Relaxed structures from a DFT study of interstitial F in amorphous In-Ga oxide (In:Ga = 1:1)

They can include metastable forms and reference structures, such as a clean host or a free molecule. Learned potentials proposed many of the starting structures, and made any amorphous part.

A periodic cell (FGa36In36O108, charge -1), relaxed in r2SCAN:
181
Lattice="13.2129 0 0 0 13.2129 0 0 0 13.2129" pbc="T T T"
O 2.769 7.88 0.13
O 1.957 10.992 0.113
O 5.78 0.2 0.206
O 12.871 3.401 0.232
Ga 13.167 5.185 0.21
In 8.135 8.402 0.183
O 8.853 12.078 0.234
In 4.674 2.098 0.499
Ga 12.62 0.048 0.558
O 2.773 0.95 0.603
O 6.317 3.62 0.597
O 10.031 7.617 0.844
O 11.16 1.19 0.861
Ga 2.852 6.243 0.944
In 13.132 10.245 1.003
In 10.034 5.54 1.223
O 6.707 7.221 1.174
In 3.118 9.61 1.225
O 1.211 5.677 1.51
Ga 2.381 12.524 1.478
O 3.505 3.504 1.641
Ga 6.749 0.209 1.766
O 8.292 1.321 1.792
O 0.506 12.227 1.806
O 4.468 6.011 1.875
O 8.701 9.603 1.896
Ga 8.877 11.415 1.934
O 0.178 1.42 2.115
In 11.905 2.867 2.08
O 3.78 11.488 2.111
O 8.346 5.054 2.314
In 2.017 2.324 2.412
In 7.393 3.205 2.405
Ga 10.188 8.647 2.449
O 1.31 9.309 2.381
O 11.525 4.906 2.51
O 5.617 1.471 2.554
Ga 5.533 7.442 2.574
O 4.499 8.896 2.598
O 11.669 9.688 2.554
O 7.268 12.012 2.808
O 10.198 12.239 2.911
Ga 4.183 4.365 3.17
O 2.509 0.399 3.291
Ga 1.059 5.347 3.337
O 0.62 3.58 3.564
O 9.895 7.247 3.567
O 5.947 4.2 3.663
In 4.737 10.657 3.726
In 0.38 0.16 3.765
In 9.446 0.759 3.78
O 10.888 2.227 3.777
O 2.843 5.453 3.88
In 8.133 6.144 4.056
In 4.409 0.928 4.189
O 3.447 2.81 4.25
O 0.097 6.641 4.166
O 6.306 7.1 4.206
In 0.632 8.736 4.227
O 8.346 2.722 4.296
In 11.293 10.951 4.301
In 11.361 6.05 4.521
O 6.419 9.815 4.588
O 0.096 11.57 4.631
O 9.351 10.395 4.775
In 7.478 11.559 5.048
O 2.494 7.671 5.141
O 5.245 12.432 5.054
Ga 10.151 3.256 5.161
O 9.538 5.065 5.179
O 11.958 8.984 5.187
F 11.158 12.917 5.317
O 8.376 0.121 5.471
O 0.236 1.359 5.474
Ga 0.297 3.198 5.504
In 6.738 3.422 5.451
O 3.739 10.377 5.516
O 11.909 4.199 5.564
Ga 6.478 8.346 5.654
Ga 2.744 5.932 5.763
O 5.15 2.09 6.039
O 1.829 4.15 6.05
O 8.295 7.878 6
Ga 3.541 3.199 6.111
O 1.114 9.75 6.147
O 4.373 4.936 6.31
Ga 2.8 9.044 6.265
Ga 9.097 9.527 6.346
Ga 0.861 11.544 6.348
O 7.208 5.294 6.356
O 10.266 1.994 6.584
Ga 4.225 11.832 6.64
O 2.421 12.559 6.674
O 11.185 6.728 6.761
O 7.656 10.496 6.928
O 7.508 2.31 7.042
Ga 11.925 8.46 6.95
In 12.059 0.932 7.111
O 5.45 7.714 7.084
Ga 8.867 0.757 7.204
In 9.07 6.298 7.175
Ga 5.697 5.868 7.271
O 10.521 9.619 7.521
O 13.113 2.997 7.572
O 2.281 6.132 7.562
O 12.982 12.287 7.611
Ga 5.951 1.27 7.663
In 11.779 4.639 7.728
O 4.521 0.129 7.835
O 2.975 2.489 7.781
O 9.768 4.559 8.033
O 2.952 8.667 8.03
O 4.947 10.735 7.954
Ga 2.754 0.642 8.055
O 10.223 12.85 8.101
O 7.27 13.155 8.121
In 1.669 4.133 8.349
O 13.136 8.496 8.3
Ga 1.475 7.485 8.455
In 8.084 3.506 8.616
Ga 4.644 9.056 8.656
Ga 10.338 11.097 8.695
O 0.113 5.546 8.824
In 6.868 11.127 8.801
O 6.239 5.082 8.907
O 8.309 7 9.036
O 8.992 1.691 9.123
O 6.135 2.215 9.349
O 12.188 1.037 9.517
O 1.862 0.321 9.58
O 6.264 9.127 9.622
O 8.809 10.568 9.579
In 0.062 12.433 9.743
Ga 10.43 0.896 9.925
O 3.159 4.76 9.896
In 4.953 3.725 10.122
O 11.592 10.979 10.077
In 7.489 0.667 10.304
Ga 7.486 5.893 10.343
O 1.369 7.533 10.302
O 1.084 10.721 10.313
In 8.403 8.668 10.371
In 12.951 9.146 10.441
O 8.537 4.269 10.521
O 3.813 9.171 10.464
O 11.77 4.344 10.621
Ga 12.848 5.925 10.575
O 11.734 7.391 10.664
O 6.426 12.179 10.679
O 1.385 2.847 10.865
O 9.512 12.981 11.06
In 3.112 7.259 11.341
Ga 10.169 3.989 11.375
In 2.804 10.817 11.39
O 3.709 12.682 11.449
O 10.565 2.149 11.462
In 12.67 2.426 11.495
O 6.29 4.723 11.488
Ga 5.551 9.125 11.469
In 2.357 1.038 11.581
Ga 2.436 4.196 11.552
O 8.095 6.932 11.733
O 5.182 7.301 11.715
O 3.899 2.697 11.777
O 0.942 5.426 11.856
O 9.915 9.123 11.903
In 10.211 11.183 11.943
O 7.733 1.802 12.046
O 7.247 9.59 12.016
O 0.284 0.545 12.145
Ga 5.339 12.14 12.16
Ga 7.565 3.588 12.341
Ga 11.233 7.823 12.475
O 3.473 5.376 12.612
O 12.723 8.92 12.634
O 4.702 10.427 12.603
O 9.266 4.12 13.013
O 11.607 6 12.986
In 9.398 0.907 13.057
In 5.657 5.83 13.174
O 11.831 11.65 13.187

A periodic cell (FGa36In36O108, charge -1), relaxed in HSE06:
181
Lattice="13.2129 0 0 0 13.2129 0 0 0 13.2129" pbc="T T T"
O 11.816 11.683 0
In 8.124 8.417 0.146
O 5.782 0.243 0.192
O 2.744 7.867 0.213
O 1.962 10.976 0.167
O 8.876 12.073 0.199
Ga 0.029 5.28 0.274
O 12.937 3.503 0.4
In 4.652 2.096 0.503
Ga 12.609 0.066 0.592
O 2.763 0.937 0.643
O 6.335 3.519 0.651
O 11.184 1.289 0.794
O 9.982 7.596 0.798
Ga 2.914 6.208 0.968
In 13.115 10.276 1.018
In 10.073 5.511 1.129
O 6.75 7.227 1.18
In 3.052 9.58 1.318
Ga 2.371 12.518 1.523
O 3.492 3.494 1.649
O 1.276 5.705 1.577
Ga 6.731 0.206 1.763
O 8.292 1.294 1.801
O 4.542 5.978 1.845
O 0.497 12.238 1.821
O 8.698 9.595 1.861
Ga 8.86 11.405 1.892
O 0.157 1.408 2.176
In 11.941 2.9 2.177
O 8.392 4.994 2.221
O 3.725 11.441 2.185
In 2.015 2.305 2.426
In 7.393 3.173 2.444
Ga 10.184 8.639 2.382
O 1.256 9.308 2.417
O 11.455 4.912 2.538
O 11.638 9.694 2.505
O 5.606 1.44 2.577
Ga 5.558 7.423 2.569
O 4.491 8.852 2.62
O 7.247 11.979 2.755
O 10.17 12.213 2.886
Ga 4.219 4.319 3.169
O 2.495 0.399 3.33
Ga 1.131 5.322 3.395
O 9.953 7.27 3.543
O 0.629 3.57 3.584
In 9.429 0.737 3.745
O 5.973 4.184 3.697
In 0.387 0.166 3.817
O 10.832 2.222 3.763
In 4.732 10.613 3.757
O 2.922 5.45 3.868
In 8.225 6.166 3.884
In 4.42 0.908 4.205
O 3.472 2.787 4.237
O 0.119 6.599 4.192
O 6.393 7.032 4.162
O 8.329 2.732 4.316
In 0.673 8.672 4.26
In 11.295 10.91 4.256
In 11.367 6.018 4.485
O 6.442 9.754 4.525
O 0.088 11.563 4.62
O 9.37 10.363 4.788
In 7.495 11.489 4.989
O 5.219 12.401 5.047
O 2.544 7.637 5.139
Ga 10.122 3.248 5.161
O 9.459 5.088 5.18
O 12.006 9.008 5.181
F 11.146 12.905 5.205
O 8.333 0.069 5.382
O 0.156 1.357 5.53
In 6.742 3.43 5.491
O 11.866 4.182 5.523
Ga 0.288 3.198 5.576
Ga 6.499 8.292 5.612
O 3.812 10.316 5.572
Ga 2.814 5.913 5.765
O 5.16 2.095 6.034
O 1.869 4.168 5.978
O 8.306 7.827 5.984
Ga 3.553 3.193 6.093
O 1.19 9.7 6.109
O 4.414 4.919 6.335
Ga 2.865 8.977 6.293
Ga 9.07 9.493 6.348
Ga 0.888 11.475 6.309
O 10.217 1.948 6.546
Ga 4.219 11.83 6.647
O 11.227 6.732 6.71
O 2.41 12.523 6.678
O 7.239 5.005 6.836
Ga 11.934 8.475 6.935
O 7.603 10.45 6.889
In 11.915 0.74 7.034
O 7.525 2.201 7
O 5.45 7.66 6.971
Ga 8.816 0.665 7.128
In 9.092 6.287 7.173
Ga 5.663 5.876 7.393
O 2.273 6.123 7.543
O 10.49 9.55 7.519
O 12.95 12.147 7.538
O 13.191 3.183 7.559
Ga 5.937 1.279 7.668
O 2.928 2.469 7.715
In 11.883 4.789 7.663
O 4.499 0.152 7.808
O 10.153 12.71 7.876
Ga 2.733 0.644 8.039
O 9.915 4.59 8.019
O 4.899 10.788 8.023
O 2.965 8.604 8.06
O 7.242 13.136 8.117
In 1.704 4.17 8.32
O 13.147 8.508 8.288
In 8.247 3.468 8.435
Ga 1.437 7.426 8.49
Ga 10.311 11.058 8.659
Ga 4.542 9.162 8.78
In 6.856 11.128 8.78
O 0.151 5.646 8.885
O 8.335 7.02 9.005
O 9.033 1.642 9.09
O 5.921 5.409 9.159
O 12.13 0.922 9.266
O 6.151 2.288 9.301
O 8.774 10.545 9.534
O 1.825 0.347 9.562
O 6.2 9.157 9.646
In 0.062 12.406 9.618
O 3.11 4.649 9.879
Ga 10.481 0.957 9.957
O 11.575 10.965 10.032
In 4.971 3.752 10.168
In 7.512 0.71 10.258
O 8.493 4.287 10.33
Ga 7.431 5.903 10.274
O 1.379 7.585 10.335
In 8.371 8.671 10.354
In 12.959 9.173 10.426
O 1.064 10.769 10.362
O 3.75 9.244 10.538
Ga 12.855 5.958 10.635
O 11.752 7.428 10.69
O 6.429 12.252 10.652
O 11.79 4.405 10.758
O 1.33 2.85 11.037
O 9.583 12.992 11.046
Ga 10.096 4.006 11.207
O 10.615 2.198 11.396
In 3.073 7.337 11.424
Ga 5.542 9.197 11.507
In 2.775 10.881 11.456
O 3.672 12.737 11.453
In 2.3 1.055 11.592
Ga 2.443 4.203 11.567
O 6.329 4.682 11.572
O 7.989 6.957 11.675
In 12.649 2.545 11.769
O 3.902 2.703 11.79
O 5.119 7.404 11.803
O 0.97 5.466 11.894
O 9.903 9.142 11.887
In 10.255 11.189 11.922
O 7.822 1.807 12.012
O 7.255 9.619 12.004
Ga 5.334 12.217 12.119
O 0.244 0.616 12.203
Ga 7.551 3.552 12.419
Ga 11.244 7.88 12.477
O 3.495 5.405 12.588
O 12.708 9 12.624
O 4.723 10.522 12.591
O 9.262 4.197 12.87
In 9.416 0.875 13.058
In 5.697 5.903 13.132
O 11.706 6.112 13.074
